Relaxed crystal structures

In2Ge2Te (I41/amd), relaxed in r2SCAN+rVV10:
{"group": "I4_1/amd", "origin": 1, "cell": {"a": 4.397, "c": 31.494}, "sites": [["Te", "4a", 0, 0, 0], ["In", "8e", 0, 0, 0.1902], ["Ge", "8e", 0, 0, 0.3957]]}

In2GeTe (P-4m2), no spin, relaxed in r2SCAN+rVV10:
{"group": "P-4m2", "cell": {"a": 4.512, "c": 6.323}, "sites": [["Ge", "1a", 0, 0, 0], ["Te", "1c", 0.5, 0.5, 0.5], ["In", "2g", 0, 0.5, 0.2084]]}

TlGeTe (R-3m), relaxed in r2SCAN+rVV10:
{"group": "R-3m", "cell": {"a": 4.239, "c": 36.73}, "sites": [["Ge", "6c", 0, 0, 0.3237], ["Tl", "6c", 0, 0, 0.2512], ["Te", "6c", 0, 0, 0.1232]]}

Ga2Ge2Te (I41/amd), relaxed in r2SCAN:
{"group": "I4_1/amd", "origin": 1, "cell": {"a": 4.192, "c": 29.42}, "sites": [["Te", "4a", 0, 0, 0], ["Ga", "8e", 0, 0, 0.1909], ["Ge", "8e", 0, 0, 0.3987]]}

InGaGe2Te (Imma), relaxed in r2SCAN+rVV10:
{"group": "Imma", "cell": {"a": 4.35, "b": 4.221, "c": 30.386}, "sites": [["Ge", "4e", 0, 0.25, 0.0225], ["In", "4e", 0, 0.25, 0.4311], ["Te", "4e", 0, 0.25, 0.6331], ["Ga", "4e", 0, 0.25, 0.8121], ["Ge", "4e", 0, 0.25, 0.2279]]}

InGaGeTe (Pmma), relaxed in r2SCAN+rVV10:
{"group": "Pmma", "cell": {"a": 4.349, "b": 4.455, "c": 12.171}, "sites": [["Ge", "2e", 0.25, 0, 0.0552], ["In", "2f", 0.25, 0.5, 0.1671], ["Te", "2f", 0.25, 0.5, 0.6762], ["Ga", "2e", 0.25, 0, 0.541]]}

InGaSnGe2Te (Pmma), relaxed in r2SCAN+rVV10:
{"group": "Pmma", "cell": {"a": 4.283, "b": 4.41, "c": 18.425}, "sites": [["Ge", "2e", 0.25, 0, 0.0369], ["In", "2f", 0.25, 0.5, 0.1118], ["Te", "2f", 0.25, 0.5, 0.7833], ["Ga", "2e", 0.25, 0, 0.6939], ["Ge", "2e", 0.25, 0, 0.3709], ["Sn", "2f", 0.25, 0.5, 0.4519]]}

InGaGe2Te (I-4m2), relaxed in r2SCAN+rVV10:
{"group": "I-4m2", "cell": {"a": 4.274, "c": 30.381}, "sites": [["Ge", "2a", 0, 0, 0], ["In", "4f", 0, 0.5, 0.0466], ["Te", "4e", 0, 0, 0.3898], ["Ga", "4f", 0, 0.5, 0.8339], ["Ge", "4e", 0, 0, 0.2052], ["Ge", "2c", 0, 0.5, 0.25]]}

InGaGe2Te (R3m), relaxed in r2SCAN+rVV10:
{"group": "R3m", "cell": {"a": 4.055, "c": 27.252}, "sites": [["Te", "3a", 0, 0, 0], ["Ga", "3a", 0, 0, 0.7166], ["Ge", "3a", 0, 0, 0.8066], ["Ge", "3a", 0, 0, 0.5079], ["In", "3a", 0, 0, 0.2442]]}

InGaGe2Te (C2221), relaxed in r2SCAN+rVV10:
{"group": "C222_1", "cell": {"a": 6.05, "b": 30.186, "c": 6.067}, "sites": [["Ge", "4a", 0.2787, 0, 0], ["In", "4b", 0, 0.0417, 0.25], ["Ga", "4b", 0, 0.4559, 0.25], ["Te", "8c", 0.2464, 0.1027, 0.5222], ["Ga", "4b", 0, 0.8376, 0.25], ["In", "4b", 0, 0.6623, 0.25], ["Ge", "8c", 0.2363, 0.2052, 0.9918], ["Ge", "4b", 0, 0.2509, 0.25]]}
